Relaxed structures from a DFT study of interstitial F in amorphous In-Ga-Zn oxide (In:Ga:Zn = 1:3:2)

They can include metastable forms and reference structures, such as a clean host or a free molecule. Learned potentials proposed many of the starting structures, and made any amorphous part.

A periodic cell (FGa36In12O96Zn24, charge -1), relaxed in r2SCAN:
169
Lattice="12.8171 0 0 0 12.8171 0 0 0 12.8171" pbc="T T T"
O 12.776 0.397 0.042
Ga 3.237 10.195 0.124
O 12.485 10.706 0.44
O 2.904 12.001 0.393
O 4.891 9.411 0.52
Ga 12.63 5.138 0.642
Ga 2.777 5.06 0.736
O 11.888 6.938 0.725
O 6.332 7.045 0.763
Ga 9.732 0.578 0.917
Zn 4.447 7.535 0.876
O 12.748 3.194 1.001
O 5.977 12.202 0.986
In 0.247 8.78 1.118
Ga 4.299 2.724 1.24
Ga 9.352 9.067 1.205
Zn 7.745 3.326 1.645
O 2.318 9.478 1.579
Zn 6.207 10.3 1.563
O 8.284 1.325 1.682
O 1.313 5.488 1.708
O 9.011 7.271 1.666
Ga 12.528 12.107 1.704
O 4.186 4.51 1.804
O 8.078 10.096 2.03
Zn 2.684 0.09 2.087
Ga 6.621 0.696 2.066
O 10.971 9.178 2.085
O 6 2.481 2.292
Ga 7.299 6.995 2.32
O 10.793 12.645 2.254
O 0.75 0.612 2.632
O 3.415 1.77 2.563
Ga 0.127 2.351 2.612
O 3.812 7.02 2.585
In 10.942 7.012 2.645
O 11.651 5.071 2.823
O 8.812 4.277 2.949
O 0.411 7.83 3.012
O 6.48 5.488 3.074
O 4.961 10.425 3.096
Ga 3.135 10.15 3.175
O 11.181 2.248 3.295
O 0.073 11.009 3.259
Ga 4.561 5.494 3.44
Ga 2.203 7.457 3.372
Ga 10.479 3.914 3.585
Zn 0.646 5.18 3.599
O 2.712 11.847 3.736
O 6.046 0.375 3.792
O 7.258 8.15 3.783
O 0.932 3.29 3.943
Ga 8.205 9.74 3.888
Ga 10.82 0.542 3.996
In 11.492 9.691 4.097
Ga 5.651 2.187 4.269
Ga 7.605 4.695 4.317
O 2.285 5.899 4.409
O 2.671 8.913 4.41
Ga 5.528 11.523 4.438
In 2.736 2.507 4.47
O 4.453 3.71 4.52
O 10.474 7.776 4.466
Ga 0.943 12.188 4.5
O 9.677 10.551 4.669
O 7.199 2.987 4.943
O 7.168 10.876 4.884
O 9.325 0.685 5.02
O 12.11 0.062 5.195
O 4.867 6.288 5.151
O 1.815 0.941 5.433
O 10.134 4.118 5.384
Zn 6.455 7.379 5.369
O 7.669 5.814 5.728
O 12.809 5.805 5.71
O 4.688 1.413 5.877
Zn 11.612 7.392 5.928
O 12.422 9.181 5.931
Zn 1.606 9.267 5.956
O 4.708 11.248 6.042
In 8.923 2.41 6.087
In 8.607 11.847 6.1
Ga 1.781 6.013 6.18
O 1.39 11.201 6.175
In 3.142 12.485 6.406
In 4.671 4.839 6.55
Zn 12.739 1.094 6.775
O 2.563 4.433 6.856
In 11.678 4.51 6.856
O 2.146 7.622 6.993
O 6.495 8.376 7.009
Zn 8.938 5.614 7.074
O 7.655 1.004 7.187
Ga 5.88 1.729 7.245
Zn 5.679 10.094 7.228
O 11.353 2.448 7.25
Zn 12.313 10.585 7.322
O 10.675 6.511 7.471
O 5.857 3.555 7.583
O 7.425 10.963 7.686
O 10.231 11.197 7.653
O 8.983 3.602 7.797
O 1.37 1.749 8.042
O 4.611 6.315 8.233
Ga 1.703 3.542 8.305
O 12.552 12.446 8.317
Ga 3.314 7.748 8.418
O 0.178 4.562 8.483
O 4.027 9.481 8.545
O 3.072 12.307 8.493
Ga 8.844 10.273 8.579
In 6.481 7.222 8.651
O 12.29 9.093 8.737
Ga 10.309 2.682 8.788
O 7.944 5.784 8.813
O 5.66 1.106 8.946
Zn 7.178 3.963 8.929
Ga 10.999 7.817 8.88
Ga 1.382 0.156 9.122
O 9.249 8.605 9.183
Ga 10.845 12.2 9.204
O 9.936 0.99 9.322
In 7.736 0.676 9.401
Zn 4.044 0.751 9.777
O 2.8 3.749 9.78
O 2.611 6.825 9.843
Ga 3.369 10.764 9.827
O 8.874 11.559 9.935
Zn 3.97 5.332 10.02
Zn 9.496 5.614 9.984
O 10.439 3.895 10.163
O 11.22 6.613 10.246
O 7.761 2.662 10.251
O 1.559 11.311 10.295
Zn 12.352 4.748 10.357
Zn 0.269 9.794 10.377
O 6.356 7.668 10.636
O 11.565 11.166 10.562
O 2.292 1.063 10.661
O 5.667 4.712 10.729
O 4.567 11.942 10.812
O 0.168 2.816 11
Zn 8.356 8.459 11.026
Ga 2.013 2.863 11.21
O 3.479 9.513 11.229
O 7.136 0.186 11.416
Ga 1.744 7.011 11.448
Zn 5.45 9.171 11.444
Zn 6.266 2.969 11.511
O 8.804 6.605 11.534
Zn 9.208 3.19 11.642
Ga 8.105 11.481 11.632
O 0.735 5.448 11.773
O 0.803 8.547 11.828
O 7.274 9.904 11.796
Zn 1.497 12.485 11.949
In 6.88 5.904 11.964
Zn 10.649 6.993 12.113
Ga 5.42 0.013 12.163
Ga 10.974 10.751 12.204
O 10.011 9.118 12.273
O 5.083 1.822 12.533
Ga 12.152 2.085 12.451
O 3.24 6.518 12.507
O 10.321 1.877 12.567
F 10.936 4.731 12.621
O 7.662 3.97 12.662
O 2.836 3.346 12.773
O 9.545 11.818 12.758

A periodic cell (FGa36In12O96Zn24, charge -1), relaxed in HSE06:
169
Lattice="12.8171 0 0 0 12.8171 0 0 0 12.8171" pbc="T T T"
O 12.761 0.387 0.036
Ga 3.242 10.186 0.121
O 2.878 11.977 0.379
O 4.894 9.401 0.516
O 12.47 10.701 0.461
Ga 12.632 5.139 0.633
Ga 2.777 5.054 0.74
O 11.89 6.938 0.729
O 6.337 7.032 0.774
Ga 9.722 0.577 0.918
Zn 4.45 7.528 0.895
O 12.73 3.191 0.994
O 5.971 12.215 0.973
In 0.254 8.779 1.118
Ga 4.305 2.721 1.223
Ga 9.359 9.057 1.219
Zn 7.743 3.321 1.645
O 2.328 9.466 1.574
Zn 6.199 10.316 1.554
O 8.27 1.315 1.674
O 1.307 5.459 1.704
O 9.019 7.269 1.69
Ga 12.509 12.107 1.716
O 4.18 4.496 1.808
O 8.075 10.079 2.025
Zn 2.659 0.072 2.064
Ga 6.604 0.706 2.06
O 10.976 9.171 2.094
O 5.995 2.483 2.296
Ga 7.304 6.995 2.329
O 10.782 12.661 2.263
O 3.404 1.752 2.508
O 0.736 0.615 2.616
Ga 0.112 2.35 2.599
O 3.814 6.994 2.599
In 10.96 7.014 2.643
O 11.647 5.08 2.847
O 8.815 4.257 2.958
O 0.434 7.825 2.988
O 6.492 5.481 3.073
O 4.959 10.431 3.091
Ga 3.138 10.14 3.167
O 11.18 2.256 3.299
O 0.038 11.027 3.284
Ga 4.578 5.471 3.436
Ga 2.212 7.451 3.382
Ga 10.48 3.919 3.595
Zn 0.655 5.168 3.595
O 2.691 11.828 3.703
O 6.02 0.378 3.775
O 7.247 8.153 3.785
O 0.943 3.277 3.916
Ga 8.187 9.742 3.881
Ga 10.833 0.558 4.004
In 11.479 9.689 4.102
Ga 5.661 2.176 4.295
Ga 7.611 4.685 4.316
In 2.735 2.472 4.39
O 2.265 5.91 4.43
O 2.676 8.911 4.405
Ga 5.523 11.529 4.43
O 4.435 3.668 4.52
O 10.505 7.772 4.457
Ga 0.951 12.187 4.509
O 9.664 10.52 4.68
O 7.176 10.915 4.848
O 7.208 2.983 4.952
O 9.353 0.682 5.054
O 12.135 0.102 5.194
O 4.888 6.23 5.151
O 1.874 0.929 5.403
O 10.144 4.093 5.394
Zn 6.459 7.355 5.374
O 7.713 5.825 5.696
O 12.802 5.796 5.737
O 4.738 1.383 5.897
Zn 11.623 7.394 5.93
O 12.425 9.191 5.924
Zn 1.612 9.277 5.95
O 4.701 11.234 6.026
In 8.923 2.409 6.098
In 8.62 11.834 6.085
Ga 1.767 6.021 6.196
O 1.404 11.212 6.175
In 3.157 12.484 6.407
In 4.636 4.816 6.559
Zn 12.712 1.096 6.801
O 2.555 4.46 6.887
In 11.668 4.514 6.868
O 2.142 7.628 7.002
O 6.459 8.344 7.021
Zn 8.939 5.629 7.074
O 7.674 1.016 7.216
Zn 5.679 10.079 7.214
Ga 5.9 1.731 7.264
O 11.35 2.466 7.277
Zn 12.301 10.577 7.331
O 10.676 6.519 7.476
O 5.857 3.562 7.574
O 7.454 10.925 7.633
O 10.245 11.208 7.659
O 8.99 3.607 7.795
O 1.37 1.75 8.026
O 4.593 6.31 8.235
Ga 1.691 3.54 8.306
O 12.552 12.452 8.335
Ga 3.305 7.751 8.425
O 0.167 4.552 8.486
O 3.077 12.316 8.484
O 4.017 9.483 8.551
Ga 8.858 10.284 8.569
In 6.454 7.201 8.659
O 12.292 9.089 8.739
Ga 10.302 2.69 8.803
O 7.939 5.795 8.804
Zn 7.198 3.964 8.904
Ga 10.998 7.824 8.883
O 5.677 1.13 8.968
Ga 1.39 0.16 9.111
O 9.263 8.626 9.183
Ga 10.847 12.207 9.214
O 9.947 0.999 9.343
In 7.751 0.706 9.415
Zn 4.046 0.746 9.767
O 2.786 3.746 9.778
Ga 3.371 10.769 9.829
O 2.614 6.84 9.86
O 8.859 11.576 9.913
Zn 3.958 5.328 10.018
Zn 9.49 5.63 9.986
O 7.769 2.682 10.25
O 10.429 3.907 10.166
O 11.21 6.626 10.247
O 1.563 11.312 10.276
Zn 12.347 4.75 10.356
Zn 0.27 9.797 10.377
O 2.279 1.066 10.648
O 6.362 7.673 10.628
O 11.548 11.156 10.568
O 5.66 4.741 10.752
O 4.567 11.955 10.812
O 0.166 2.817 11.013
Zn 8.354 8.463 11.015
Ga 2.007 2.861 11.207
O 3.489 9.527 11.227
O 7.15 0.19 11.41
Zn 5.457 9.177 11.44
Zn 6.27 2.999 11.505
O 8.795 6.612 11.538
Ga 1.743 7.013 11.459
Ga 8.116 11.486 11.616
Zn 9.21 3.199 11.656
O 0.726 5.459 11.77
O 0.805 8.549 11.837
O 7.278 9.92 11.769
Zn 1.489 12.485 11.937
In 6.882 5.915 11.971
Ga 5.439 0.027 12.147
Zn 10.647 7.004 12.116
Ga 10.972 10.749 12.215
O 10.007 9.122 12.288
O 5.096 1.831 12.521
Ga 12.146 2.075 12.451
O 3.225 6.522 12.529
O 10.317 1.874 12.574
F 10.931 4.74 12.632
O 7.663 3.984 12.666
O 2.843 3.354 12.758
O 9.546 11.823 12.751
